Relaxed surfaces of Zn7Cu4Rh4Ge2Pd (P4/mmm)

Miller indices refer to the conventional cell with roughly a = 3.0 Å, c = 26.6 Å. A slab's termination, or an adsorbate's site, needn't be the most stable one. Unless it was free, the lattice is the bulk crystal's, which may come from another functional.

A (110) slab with H added as an adsorbate (Cu32Ge16HPd8Rh32Zn56), relaxed in RPBE with the first 72 atoms held:
145
Lattice="8.5334 0 0 0 27.8008 0 0 0 20.7401" pbc="T T F"
Ge 2.133 6.163 5.601
Ge 6.4 6.163 5.601
Ge 2.133 21.638 5.601
Ge 6.4 21.638 5.601
Zn 2.133 3.087 5.906
Zn 6.4 3.087 5.906
Zn 2.133 9.218 5.864
Zn 6.4 9.218 5.864
Zn 2.133 12.242 5.931
Zn 6.4 12.242 5.931
Zn 2.133 15.559 5.931
Zn 6.4 15.559 5.931
Zn 2.133 18.583 5.864
Zn 6.4 18.583 5.864
Zn 2.133 24.714 5.906
Zn 6.4 24.714 5.906
Zn 2.133 0 6.035
Zn 6.4 0 6.035
Cu 0 1.561 6.034
Cu 4.267 1.561 6.034
Rh 0 4.739 5.975
Rh 4.267 4.739 5.975
Rh 0 7.602 5.972
Rh 4.267 7.602 5.972
Cu 0 10.687 5.971
Cu 4.267 10.687 5.971
Pd 0 13.9 6.004
Pd 4.267 13.9 6.004
Cu 0 17.114 5.971
Cu 4.267 17.114 5.971
Rh 0 20.199 5.972
Rh 4.267 20.199 5.972
Rh 0 23.062 5.975
Rh 4.267 23.062 5.975
Cu 0 26.24 6.034
Cu 4.267 26.24 6.034
Zn 0 3.105 8.022
Zn 4.267 3.105 8.022
Ge 0 6.168 7.996
Ge 4.267 6.168 7.996
Zn 0 9.214 8.015
Zn 4.267 9.214 8.015
Zn 0 12.253 8.031
Zn 4.267 12.253 8.031
Zn 0 15.548 8.031
Zn 4.267 15.548 8.031
Zn 0 18.587 8.015
Zn 4.267 18.587 8.015
Ge 0 21.633 7.996
Ge 4.267 21.633 7.996
Zn 0 24.696 8.022
Zn 4.267 24.696 8.022
Zn 0 0 8.068
Zn 4.267 0 8.068
Cu 2.133 1.613 8.145
Cu 6.4 1.613 8.145
Rh 2.133 4.719 8.101
Rh 6.4 4.719 8.101
Rh 2.133 7.619 8.097
Rh 6.4 7.619 8.097
Cu 2.133 10.675 8.137
Cu 6.4 10.675 8.137
Pd 2.133 13.9 8.095
Pd 6.4 13.9 8.095
Cu 2.133 17.126 8.137
Cu 6.4 17.126 8.137
Rh 2.133 20.181 8.097
Rh 6.4 20.181 8.097
Rh 2.133 23.082 8.101
Rh 6.4 23.082 8.101
Cu 2.133 26.188 8.145
Cu 6.4 26.188 8.145
Cu 0.003 1.607 10.097
Cu 4.265 1.606 10.097
Rh 0.002 4.706 10.139
Rh 4.266 4.707 10.138
Rh 0.005 7.606 10.133
Rh 4.26 7.606 10.138
Cu 4.286 10.672 10.119
Cu 8.512 10.671 10.127
Zn 2.134 12.225 10.142
Pd 0.009 13.897 10.141
Pd 4.256 13.897 10.146
Cu 0.024 17.133 10.106
Cu 4.249 17.138 10.098
Rh 4.27 20.187 10.138
Rh 8.532 20.187 10.138
Rh 0.001 23.089 10.141
Rh 4.266 23.09 10.142
Cu 4.27 26.198 10.096
Cu 8.532 26.2 10.096
Zn 2.134 -0.001 10.181
Zn 6.4 0.005 10.184
Zn 2.135 3.092 10.228
Zn 6.4 3.089 10.218
Ge 6.401 6.145 10.244
Ge 2.133 6.158 10.242
Zn 6.396 9.186 10.209
Zn 6.401 15.565 10.167
Zn 2.135 18.607 10.216
Zn 6.403 18.586 10.234
Ge 2.135 21.649 10.246
Ge 6.4 21.647 10.242
Zn 2.133 24.714 10.221
Zn 6.401 24.71 10.221
Zn 2.132 9.234 10.259
Zn 6.409 12.272 10.25
Zn 2.137 15.513 10.294
Zn 4.271 0.004 12.225
Zn 8.53 0.005 12.227
Cu 2.134 1.553 12.229
Cu 6.401 1.575 12.231
Pd 6.405 14.043 12.23
Cu 2.134 26.242 12.229
Cu 6.4 26.242 12.224
Zn 4.259 3.065 12.348
Rh 2.135 4.74 12.265
Rh 6.402 4.708 12.264
Rh 2.138 7.592 12.269
Rh 6.397 7.57 12.262
Cu 6.425 10.588 12.279
Zn 4.419 12.235 12.299
Zn 8.412 12.26 12.329
Pd 2.179 13.665 12.272
Zn 0.075 15.552 12.307
Zn 4.203 15.568 12.304
Cu 6.404 17.071 12.275
Cu 2.129 17.201 12.288
Rh 2.134 20.221 12.262
Rh 6.399 20.215 12.261
Rh 2.134 23.09 12.265
Rh 6.401 23.079 12.265
Zn 4.269 24.742 12.346
Zn 8.532 24.742 12.345
Zn 0.01 3.064 12.35
Zn 0.012 9.157 12.393
Zn 4.263 9.184 12.395
Cu 2.133 10.721 12.353
Zn 4.285 18.603 12.39
Zn 8.515 18.609 12.394
Ge 4.272 6.13 12.645
Ge 8.531 6.129 12.648
Ge 0.003 21.658 12.633
Ge 4.264 21.658 12.633
H 1.69 12.177 13.2

A (110) slab with H added as an adsorbate (Cu32Ge16HPd8Rh32Zn56), relaxed in RPBE with the first 72 atoms held:
145
Lattice="8.5334 0 0 0 27.8008 0 0 0 20.7401" pbc="T T F"
Ge 2.133 6.163 5.601
Ge 6.4 6.163 5.601
Ge 2.133 21.638 5.601
Ge 6.4 21.638 5.601
Zn 2.133 3.087 5.906
Zn 6.4 3.087 5.906
Zn 2.133 9.218 5.864
Zn 6.4 9.218 5.864
Zn 2.133 12.242 5.931
Zn 6.4 12.242 5.931
Zn 2.133 15.559 5.931
Zn 6.4 15.559 5.931
Zn 2.133 18.583 5.864
Zn 6.4 18.583 5.864
Zn 2.133 24.714 5.906
Zn 6.4 24.714 5.906
Zn 2.133 0 6.035
Zn 6.4 0 6.035
Cu 0 1.561 6.034
Cu 4.267 1.561 6.034
Rh 0 4.739 5.975
Rh 4.267 4.739 5.975
Rh 0 7.602 5.972
Rh 4.267 7.602 5.972
Cu 0 10.687 5.971
Cu 4.267 10.687 5.971
Pd 0 13.9 6.004
Pd 4.267 13.9 6.004
Cu 0 17.114 5.971
Cu 4.267 17.114 5.971
Rh 0 20.199 5.972
Rh 4.267 20.199 5.972
Rh 0 23.062 5.975
Rh 4.267 23.062 5.975
Cu 0 26.24 6.034
Cu 4.267 26.24 6.034
Zn 0 3.105 8.022
Zn 4.267 3.105 8.022
Ge 0 6.168 7.996
Ge 4.267 6.168 7.996
Zn 0 9.214 8.015
Zn 4.267 9.214 8.015
Zn 0 12.253 8.031
Zn 4.267 12.253 8.031
Zn 0 15.548 8.031
Zn 4.267 15.548 8.031
Zn 0 18.587 8.015
Zn 4.267 18.587 8.015
Ge 0 21.633 7.996
Ge 4.267 21.633 7.996
Zn 0 24.696 8.022
Zn 4.267 24.696 8.022
Zn 0 0 8.068
Zn 4.267 0 8.068
Cu 2.133 1.613 8.145
Cu 6.4 1.613 8.145
Rh 2.133 4.719 8.101
Rh 6.4 4.719 8.101
Rh 2.133 7.619 8.097
Rh 6.4 7.619 8.097
Cu 2.133 10.675 8.137
Cu 6.4 10.675 8.137
Pd 2.133 13.9 8.095
Pd 6.4 13.9 8.095
Cu 2.133 17.126 8.137
Cu 6.4 17.126 8.137
Rh 2.133 20.181 8.097
Rh 6.4 20.181 8.097
Rh 2.133 23.082 8.101
Rh 6.4 23.082 8.101
Cu 2.133 26.188 8.145
Cu 6.4 26.188 8.145
Cu 4.269 1.601 10.096
Cu 8.529 1.599 10.094
Rh 4.267 4.713 10.141
Rh 8.53 4.724 10.143
Rh 4.262 7.617 10.138
Cu 4.232 10.662 10.122
Cu 8.522 10.675 10.056
Pd 4.268 13.904 10.139
Cu 4.274 17.141 10.099
Cu 8.522 17.138 10.103
Rh 0 20.18 10.141
Rh 4.266 20.183 10.138
Rh 0 23.083 10.14
Rh 4.267 23.084 10.141
Cu 0.001 26.196 10.099
Cu 4.264 26.195 10.098
Zn 2.134 0.001 10.184
Zn 2.13 3.087 10.212
Zn 6.4 3.091 10.221
Ge 2.13 6.145 10.238
Ge 6.398 6.166 10.242
Rh 8.531 7.635 10.153
Zn 2.117 9.213 10.248
Zn 6.387 9.218 10.226
Zn 6.389 12.231 10.216
Pd 0.004 13.873 10.159
Zn 6.404 15.546 10.214
Zn 2.127 15.57 10.172
Zn 2.132 18.59 10.227
Zn 6.398 18.6 10.217
Ge 2.133 21.643 10.243
Ge 6.4 21.642 10.245
Zn 2.134 24.706 10.222
Zn 6.4 24.707 10.223
Zn 6.398 27.796 10.181
Zn 2.126 12.249 10.252
Zn 0.002 0.001 12.226
Zn 4.266 -0.001 12.226
Cu 2.134 1.573 12.224
Cu 6.401 1.554 12.223
Pd 6.399 13.877 12.224
Pd 2.15 14.02 12.212
Cu 2.134 26.237 12.223
Cu 6.402 26.236 12.226
Zn 4.275 3.054 12.345
Zn 8.527 3.054 12.345
Rh 2.134 4.686 12.262
Rh 6.403 4.725 12.259
Rh 2.14 7.54 12.257
Rh 6.398 7.599 12.267
Cu 6.344 10.661 12.278
Zn 4.239 12.247 12.301
Zn 0.011 12.284 12.331
Zn 4.309 15.582 12.32
Zn 8.511 15.573 12.332
Cu 2.138 17.102 12.28
Cu 6.411 17.151 12.275
Rh 2.138 20.206 12.261
Rh 6.402 20.203 12.264
Rh 2.134 23.074 12.265
Rh 6.402 23.073 12.265
Zn 0.002 24.734 12.345
Zn 4.267 24.735 12.345
Zn 4.245 9.174 12.404
Zn 8.522 9.166 12.425
Cu 2.133 10.639 12.37
Zn 0.014 18.605 12.404
Zn 4.264 18.601 12.395
Ge 4.271 6.126 12.627
Ge 8.532 6.126 12.637
Ge 0.001 21.651 12.633
Ge 4.27 21.652 12.631
H 0.75 10.82 13.278
